Relaxed structures from a DFT study of a free-standing (100) film of 6 cation layers cut from θ (C2/m) Al2O3; indexed on a 11.8 × 2.9 × 5.6 Å cell, 2×1 cell, with 2 NH3 taken up on each face per 33 Å² cell

They can include metastable forms, forms that only their symmetry keeps from distorting, and reference structures, such as a clean host or a free molecule. Many lattices were held, and may come from another functional. Learned potentials proposed many of the starting structures, and made any amorphous part.

A film (24 Al, 12 H, 4 N and 36 O atoms), relaxed in r2SCAN+rVV10:
76
Lattice="5.8074 0 0 0 5.6099 0 0 0 36" pbc="T T F"
H 0.035 5.487 7.007
N 0.488 4.985 7.765
H 2.647 1.874 7.963
H 3.725 3.109 7.952
H 2.105 3.437 8.042
H 0.966 0.079 8.329
N 2.844 2.793 8.344
H 5.551 4.674 8.391
O 1.425 1.45 10.308
O 4.403 1.478 10.311
O 4.421 3.971 10.325
Al 2.917 2.716 10.411
O 1.428 3.948 10.393
Al 0.015 2.702 10.621
Al 1.458 5.521 11.218
Al 4.381 5.534 11.189
O 2.927 5.547 12.185
O 0.008 5.551 12.214
O 2.924 2.684 12.319
O 0.012 2.678 12.411
Al 1.491 2.719 13.335
Al 4.348 2.717 13.344
O 1.476 4.275 14.13
O 4.364 4.271 14.141
Al 0.015 5.441 14.073
Al 2.922 5.45 14.068
O 1.479 1.182 14.248
O 4.362 1.18 14.254
O 0.019 0.006 16.003
O 2.919 0.009 16.01
O 0.018 2.531 16.131
O 2.921 2.535 16.132
Al 1.471 1.351 16.18
Al 4.371 1.351 16.181
Al 0.018 4.086 16.94
Al 2.922 4.09 16.941
O 1.47 4.136 17.923
O 4.374 4.136 17.922
O 1.47 1.233 18.04
O 4.373 1.233 18.04
Al 0.018 1.279 19.022
Al 2.922 1.282 19.022
O 0.018 2.834 19.831
O 2.923 2.837 19.831
Al 1.469 4.017 19.781
Al 4.376 4.017 19.782
O 0.018 5.358 19.951
O 2.924 5.362 19.958
O 1.462 4.188 21.71
O 4.384 4.188 21.714
O 1.463 1.098 21.817
O 4.383 1.097 21.827
Al 0.021 5.53 21.892
Al 2.921 5.539 21.885
Al 1.449 2.65 22.619
Al 4.398 2.652 22.626
O 0.024 2.681 23.64
O 2.92 2.683 23.553
O 2.917 5.438 23.746
O 0.026 5.437 23.774
Al 4.366 5.452 24.745
Al 1.481 5.462 24.767
Al 2.926 2.65 25.345
Al 0.018 2.66 25.546
O 1.505 1.417 25.62
O 4.334 1.397 25.618
O 4.34 3.896 25.607
O 1.517 3.912 25.661
H 2.478 4.507 27.535
N 5.751 2.63 27.617
H 3.851 5.277 27.765
H 5.642 1.669 27.922
H 0.787 2.997 28.045
H 4.946 3.167 27.952
N 3.204 4.651 28.24
H 2.785 5.189 28.993

A film (24 Al, 12 H, 4 N and 36 O atoms), relaxed in r2SCAN+rVV10:
76
Lattice="5.8074 0 0 0 5.6099 0 0 0 35.9" pbc="T T F"
H 2.956 5.496 6.975
N 3.407 4.992 7.733
H 5.526 1.859 7.922
H 0.811 3.081 7.928
H 5.003 3.429 8.011
H 3.865 0.086 8.312
N 5.732 2.772 8.312
H 2.659 4.661 8.344
O 4.309 1.423 10.275
O 1.48 1.451 10.278
O 1.497 3.944 10.293
Al 5.8 2.688 10.38
O 4.311 3.92 10.36
Al 2.899 2.675 10.588
Al 1.457 5.508 11.155
Al 4.341 5.493 11.185
O 0.003 5.519 12.152
O 2.891 5.524 12.181
O 0 2.657 12.286
O 2.895 2.65 12.378
Al 1.424 2.689 13.31
Al 4.374 2.692 13.302
Al 2.896 5.414 14.041
Al 5.804 5.423 14.034
O 1.439 4.244 14.108
O 4.359 4.248 14.097
O 1.437 1.153 14.22
O 4.361 1.155 14.214
O 2.9 5.588 15.969
O 5.801 5.592 15.977
Al 1.445 1.324 16.147
Al 4.352 1.324 16.145
O 2.898 2.504 16.096
O 5.802 2.508 16.098
Al 2.898 4.059 16.906
Al 5.802 4.063 16.908
O 1.447 4.109 17.889
O 4.349 4.109 17.889
O 1.447 1.206 18.005
O 4.348 1.206 18.006
Al 2.898 1.255 18.989
Al 5.801 1.252 18.987
Al 1.444 3.99 19.749
Al 4.351 3.99 19.747
O 2.897 2.81 19.799
O 5.802 2.806 19.796
O 2.896 5.336 19.925
O 5.803 5.333 19.917
O 1.435 4.16 21.68
O 4.359 4.163 21.674
O 1.437 1.068 21.799
O 4.357 1.072 21.788
Al 2.899 5.512 21.855
Al 5.799 5.503 21.86
Al 1.422 2.624 22.593
Al 4.373 2.627 22.585
O 2.901 2.666 23.517
O 5.797 2.66 23.609
O 2.905 5.401 23.714
O 5.792 5.407 23.743
Al 1.454 5.433 24.71
Al 4.339 5.419 24.741
Al 2.897 2.641 25.306
O 1.486 1.396 25.535
Al 5.803 2.628 25.517
O 4.299 1.373 25.602
O 1.487 3.894 25.621
O 4.316 3.865 25.618
H 3.102 0.645 27.571
N 0.062 2.539 27.585
H 1.915 5.2 27.57
H 0.776 1.865 27.885
H 4.976 2.249 27.967
H 0.287 3.446 27.978
N 2.35 0.295 28.165
H 2.798 5.4 28.925

A film (24 Al, 12 H, 4 N and 36 O atoms), relaxed in r2SCAN+rVV10:
76
Lattice="5.8074 0 0 0 5.6099 0 0 0 36" pbc="T T F"
H 0.073 5.349 7.02
N 5.421 4.849 7.777
H 3.141 1.803 8
H 2.121 3.085 7.96
H 3.755 3.339 8.053
H 4.887 5.545 8.294
N 2.985 2.737 8.362
H 0.345 4.595 8.444
O 1.422 1.443 10.329
O 4.4 1.416 10.328
O 1.406 3.936 10.342
Al 2.909 2.679 10.431
O 4.396 3.914 10.408
Al 0.002 2.666 10.636
Al 1.445 5.5 11.208
Al 4.367 5.486 11.235
O 0.01 5.516 12.232
O 2.899 5.512 12.203
O 2.901 2.65 12.337
O 0.006 2.644 12.427
Al 1.477 2.682 13.361
Al 4.335 2.685 13.352
O 4.349 4.24 14.148
Al 0.004 5.407 14.092
Al 2.904 5.415 14.085
O 1.462 4.237 14.158
O 1.463 1.146 14.271
O 4.347 1.148 14.265
O 0 5.582 16.021
O 2.907 5.585 16.028
O 0.001 2.498 16.148
O 2.905 2.502 16.15
Al 1.455 1.318 16.198
Al 4.355 1.318 16.197
Al 0.001 4.053 16.957
Al 2.905 4.056 16.959
O 1.452 4.103 17.94
O 4.358 4.103 17.94
O 1.452 1.201 18.057
O 4.358 1.2 18.057
Al 0.001 1.25 19.04
Al 2.905 1.247 19.038
O 2.904 2.801 19.848
Al 1.454 3.985 19.801
Al 4.355 3.985 19.799
O 0.001 2.805 19.85
O 0.002 5.331 19.977
O 2.903 5.327 19.969
O 1.462 4.156 21.732
O 4.346 4.158 21.726
O 1.46 1.064 21.848
O 4.347 1.067 21.838
Al 2.905 5.498 21.912
Al 5.805 5.507 21.905
Al 1.474 2.619 22.645
Al 4.332 2.622 22.636
O 5.803 2.66 23.57
O 2.907 2.654 23.659
O 2.91 5.403 23.793
O 5.799 5.4 23.765
Al 1.442 5.429 24.762
Al 4.364 5.416 24.788
Al 0 2.64 25.36
O 1.413 1.391 25.59
Al 2.9 2.626 25.565
O 4.403 1.369 25.654
O 1.409 3.889 25.667
O 4.387 3.863 25.667
H 5.443 0.725 27.547
N 2.823 2.578 27.634
H 0.916 5.409 27.717
H 2.044 1.988 27.946
H 3.681 2.223 28.042
H 2.676 3.517 27.988
N 0.365 0.49 28.223
H 5.716 5.599 28.98
